Relaxed point defects in LaZnGe (P63/mmc)

Each is one defect in a periodic cell, named by the atoms that it adds and removes. Nearby atoms may have rearranged, and its site needn't be the most stable one. Unless it was free, the lattice is the bulk crystal's, which may come from another functional.

One La vacancy (Ge28La27Zn28), relaxed in r2SCAN:
83
Lattice="-8.6245 -7.4691 0 10.7807 -3.7345 0 0 0 17.2675" pbc="T T T"
La -4.342 -7.486 0.063
La 0.029 -7.487 0.063
La 4.297 -7.48 0.073
La -2.155 -3.7 0.063
La 2.154 -3.716 0.073
La 6.485 -3.742 0.073
La 0 0 0.137
Ge -0.027 -9.937 1.98
Ge -6.436 -6.211 1.98
Ge -2.156 -6.224 2.005
Ge -0.005 -2.524 1.98
Ge 2.158 -6.276 2.063
Ge 6.513 -6.197 2.063
Ge 4.266 -2.465 2.063
Zn -2.167 -8.724 2.439
Zn -4.315 -4.965 2.439
Zn 0.014 -4.984 2.439
Zn 4.312 -4.979 2.433
Zn 2.161 -9.045 2.89
Zn 8.909 -4.809 2.89
Zn 1.867 -1.084 2.89
La -4.292 -7.469 4.317
La -0.011 -7.452 4.317
La 4.327 -7.441 4.317
La -2.166 -3.752 4.317
La 2.173 -3.762 4.317
La 6.436 -3.736 4.317
Zn 2.161 -9.045 5.744
Zn 8.909 -4.809 5.744
Zn 1.867 -1.084 5.744
Zn -2.167 -8.724 6.194
Zn -4.315 -4.965 6.194
Zn 0.014 -4.984 6.194
Zn 4.312 -4.979 6.201
Ge 2.158 -6.276 6.571
Ge -2.156 -6.224 6.629
Ge 6.513 -6.197 6.571
Ge 4.266 -2.465 6.571
Ge -0.027 -9.937 6.654
Ge -6.436 -6.211 6.654
Ge -0.005 -2.524 6.654
La 0 0 8.497
La -4.342 -7.486 8.571
La 0.029 -7.487 8.571
La 4.297 -7.48 8.56
La -2.155 -3.7 8.571
La 2.154 -3.716 8.56
La 6.485 -3.742 8.56
Ge -2.157 -8.713 10.63
Ge 2.159 -8.717 10.627
Ge -4.311 -4.979 10.63
Ge 0 -4.981 10.63
Ge 4.312 -4.979 10.626
Ge 8.626 -4.975 10.627
Ge 2.152 -1.246 10.627
Zn 0.002 -9.958 11.043
Zn -6.469 -6.227 11.043
Zn -2.156 -6.224 11.03
Zn 2.158 -6.223 11.048
Zn 6.467 -6.224 11.048
Zn -0.002 -2.488 11.043
Zn 4.313 -2.492 11.048
La -4.308 -7.466 12.951
La -0.005 -7.467 12.951
La 4.314 -7.474 12.951
La -2.156 -3.74 12.951
La 2.151 -3.734 12.951
La 6.471 -3.73 12.951
La 0 0 12.951
Zn 0.002 -9.958 14.859
Zn -6.469 -6.227 14.859
Zn -2.156 -6.224 14.872
Zn 2.158 -6.223 14.853
Zn 6.467 -6.224 14.853
Zn -0.002 -2.488 14.859
Zn 4.313 -2.492 14.853
Ge -2.157 -8.713 15.271
Ge 2.159 -8.717 15.274
Ge -4.311 -4.979 15.271
Ge 0 -4.981 15.271
Ge 4.312 -4.979 15.276
Ge 8.626 -4.975 15.274
Ge 2.152 -1.246 15.274

One Zn vacancy (Ge28La28Zn27), relaxed in r2SCAN:
83
Lattice="-8.6245 -7.4691 0 10.7807 -3.7345 0 0 0 17.2675" pbc="T T T"
La -4.313 -7.467 0.019
La -2.156 -3.735 0.012
La 2.155 -3.736 0.019
La 6.47 -3.734 0.019
La 2.156 -11.158 0.067
La 0.04 -7.491 0.067
La 4.273 -7.492 0.067
Ge -0.023 -9.972 2.041
Ge 6.453 -6.251 2.014
Ge -6.446 -6.237 2.041
Ge -2.126 -6.225 2.014
Ge 2.156 -6.198 2.041
Ge -0.015 -2.463 2.014
Ge 4.312 -2.49 2.021
Zn -2.158 -8.726 2.418
Zn -4.299 -5.008 2.42
Zn 0.018 -4.954 2.42
Zn 4.303 -4.972 2.418
Zn 8.593 -4.977 2.42
Zn 2.167 -1.24 2.418
La 2.152 -11.093 4.228
La 0.098 -7.521 4.228
La 4.218 -7.528 4.228
La -4.303 -7.474 4.302
La -2.156 -3.735 4.304
La 2.156 -3.724 4.302
La 6.459 -3.74 4.302
Zn -2.134 -8.698 6.151
Zn -4.333 -4.962 6.155
Zn -0.005 -5.006 6.155
Zn 4.315 -5.007 6.151
Zn 8.65 -4.97 6.155
Zn 2.131 -1.233 6.151
Zn 2.156 -8.714 6.367
Ge 0.008 -9.954 6.595
Ge -6.476 -6.22 6.595
Ge -2.162 -6.221 6.605
Ge 2.156 -6.233 6.595
Ge 6.474 -6.221 6.605
Ge 0 -2.496 6.605
Ge 4.312 -2.49 6.599
La -4.308 -7.471 8.612
La -0.002 -7.468 8.628
La 4.314 -7.468 8.628
La -2.156 -3.735 8.61
La 2.156 -3.73 8.612
La 6.464 -3.737 8.612
La 0 -0.002 8.628
Ge -2.157 -8.717 10.642
Ge -4.31 -4.982 10.642
Ge 0.002 -4.976 10.642
Ge 4.31 -4.977 10.642
Ge 8.621 -4.98 10.642
Ge 2.159 -1.244 10.642
Ge 2.156 -8.714 10.658
Zn -0.002 -9.96 11.057
Zn -6.466 -6.225 11.057
Zn -2.153 -6.225 11.06
Zn 2.156 -6.222 11.057
Zn 6.466 -6.226 11.06
Zn -0.001 -2.487 11.06
Zn 4.312 -2.49 11.071
La -4.311 -7.465 12.96
La 0 -7.469 12.962
La 4.313 -7.469 12.962
La -2.156 -3.735 12.959
La 2.152 -3.736 12.96
La 6.472 -3.738 12.96
La 0 0 12.962
Zn 0 -9.959 14.843
Zn -6.468 -6.224 14.843
Zn 2.155 -6.224 14.843
Zn 4.312 -2.49 14.833
Zn -2.153 -6.225 14.855
Zn 6.466 -6.226 14.855
Zn 0 -2.487 14.855
Ge -2.15 -8.713 15.274
Ge 2.156 -8.714 15.264
Ge -4.316 -4.977 15.273
Ge 0 -4.984 15.273
Ge 4.31 -4.985 15.274
Ge 8.629 -4.977 15.273
Ge 2.152 -1.24 15.274

One Ge vacancy (Ge27La28Zn28), relaxed in r2SCAN:
83
Lattice="-8.6245 -7.4691 0 10.7807 -3.7345 0 0 0 17.2675" pbc="T T T"
La 2.155 -11.202 -0.001
La -4.311 -7.468 0.001
La 0.002 -7.469 -0.001
La 4.311 -7.471 -0.001
La -2.156 -3.735 -0.001
La 2.155 -3.735 0.001
La 6.469 -3.736 0.001
Ge 0 -9.958 2.017
Ge -6.469 -6.224 2.017
Ge -2.157 -6.224 2.018
Ge 2.157 -6.224 2.017
Ge 6.469 -6.224 2.018
Ge 0 -2.49 2.018
Ge 4.312 -2.49 2.017
Zn -2.154 -8.714 2.421
Zn 2.156 -8.714 2.413
Zn -4.313 -4.98 2.425
Zn 0.001 -4.98 2.425
Zn 4.312 -4.981 2.421
Zn 8.625 -4.979 2.425
Zn 2.155 -1.244 2.421
La 2.155 -11.197 4.319
La -4.311 -7.471 4.32
La 0.006 -7.472 4.319
La 4.307 -7.473 4.319
La -2.156 -3.735 4.321
La 2.158 -3.732 4.32
La 6.466 -3.735 4.32
Zn -2.152 -8.715 6.215
Zn 2.156 -8.714 6.248
Zn -4.315 -4.983 6.212
Zn 0.005 -4.98 6.212
Zn 4.309 -4.983 6.215
Zn 8.622 -4.975 6.212
Zn 2.155 -1.24 6.215
Ge 0.01 -9.953 6.647
Ge -6.479 -6.218 6.647
Ge -2.148 -6.228 6.632
Ge 2.156 -6.236 6.647
Ge 6.461 -6.229 6.632
Ge 0 -2.48 6.632
Ge 4.312 -2.49 6.621
La -4.321 -7.466 8.633
La -0.036 -7.449 8.645
La 4.348 -7.448 8.645
La -2.156 -3.735 8.627
La 2.158 -3.744 8.633
La 6.476 -3.728 8.633
La 0 -0.041 8.645
Ge -2.169 -8.703 10.66
Ge -4.307 -4.979 10.651
Ge -0.003 -4.975 10.651
Ge 4.328 -4.974 10.66
Ge 8.622 -4.984 10.651
Ge 2.153 -1.261 10.66
Zn -0.019 -9.964 11.031
Zn -6.455 -6.238 11.031
Zn -2.16 -6.216 11.046
Zn 2.162 -6.205 11.031
Zn 6.478 -6.225 11.046
Zn -0.005 -2.497 11.046
Zn 4.312 -2.49 11.056
La -0.011 -7.463 12.925
La 4.323 -7.463 12.925
La -2.156 -3.735 12.949
La 0 -0.013 12.925
La -4.313 -7.464 12.956
La 2.152 -3.737 12.956
La 6.473 -3.736 12.956
Zn -2.151 -6.223 14.839
Zn 6.467 -6.229 14.839
Zn -0.003 -2.486 14.839
Zn 0.005 -9.955 14.859
Zn -6.474 -6.222 14.859
Zn 2.157 -6.23 14.859
Zn 4.312 -2.49 14.85
Ge -2.154 -8.713 15.232
Ge 2.156 -8.714 15.222
Ge -4.314 -4.982 15.242
Ge 0.003 -4.98 15.242
Ge 4.312 -4.982 15.232
Ge 8.623 -4.976 15.242
Ge 2.154 -1.244 15.232
